Relaxed point defects in Nb2C (Fd-3m)

Each is one defect in a periodic cell, named by the atoms that it adds and removes. Nearby atoms may have rearranged, and its site needn't be the most stable one. Unless it was free, the lattice is the bulk crystal's, which may come from another functional.

One C vacancy (C23Nb48), relaxed in r2SCAN:
71
Lattice="8.7949 -4.3974 4.3974 8.7949 4.3974 -4.3974 -4.3974 4.3974 8.7949" pbc="T T T"
C 4.397 2.199 -2.199
Nb 11.009 2.214 -2.182
Nb 8.774 4.382 -2.21
C 8.795 0 0
Nb 10.972 0.017 0.017
Nb 15.401 0.016 0.018
Nb 4.371 2.211 -0.014
Nb 8.812 2.191 0.014
C 10.996 2.198 0.002
Nb 13.185 2.211 -0.015
C 4.392 4.398 0.008
Nb 6.58 4.41 0.007
C 4.397 -2.199 2.199
Nb 11.012 -2.181 2.214
C 2.191 -0.014 2.191
Nb 4.371 -0.016 2.205
Nb 8.815 0.015 2.191
C 10.998 0.006 2.2
Nb 13.186 -0.01 2.215
Nb 2.153 2.154 2.154
Nb 6.614 2.211 2.214
C 8.795 2.201 2.204
Nb 10.981 2.192 2.187
Nb 4.412 4.419 2.194
C 6.596 4.394 2.196
Nb 8.78 4.386 2.221
C 4.412 6.6 2.208
Nb 6.581 6.579 2.183
Nb 8.779 -2.208 4.378
C 10.987 -2.202 4.384
Nb 2.208 -0.017 4.369
C 4.395 0.001 4.389
Nb 6.585 0.013 4.414
Nb 11.002 -0.021 4.384
C -2.199 2.199 4.397
Nb -0.017 2.21 4.368
Nb 4.411 2.185 4.404
C 6.596 2.199 4.397
Nb 8.782 2.213 4.391
Nb 13.21 2.187 4.426
Nb 2.19 4.419 4.411
Nb 6.607 4.385 4.381
C 8.797 4.397 4.406
Nb 10.985 4.414 4.426
C 2.205 6.6 4.411
Nb 4.413 6.605 4.417
Nb 6.611 -2.181 6.612
C 8.781 -2.202 6.586
Nb 4.412 0.012 6.574
C 6.596 0.003 6.599
Nb 8.78 -0.022 6.601
Nb 2.212 2.205 6.608
C 4.397 2.196 6.591
Nb 6.578 2.186 6.581
Nb 11.04 2.243 6.64
Nb 0.006 4.408 6.58
C 2.195 4.392 6.595
Nb 4.378 4.382 6.604
Nb 8.821 4.413 6.59
C 11.002 4.411 6.604
Nb 2.18 6.579 6.581
Nb 6.613 -0.012 8.788
C 8.801 0 8.787
Nb 0.008 2.187 8.81
C 2.196 2.199 8.793
Nb 4.381 2.206 8.78
Nb 8.822 2.186 8.809
Nb -2.209 4.381 8.777
Nb 2.22 4.381 8.778
Nb 4.418 0.016 11.005
Nb 2.184 2.183 10.976
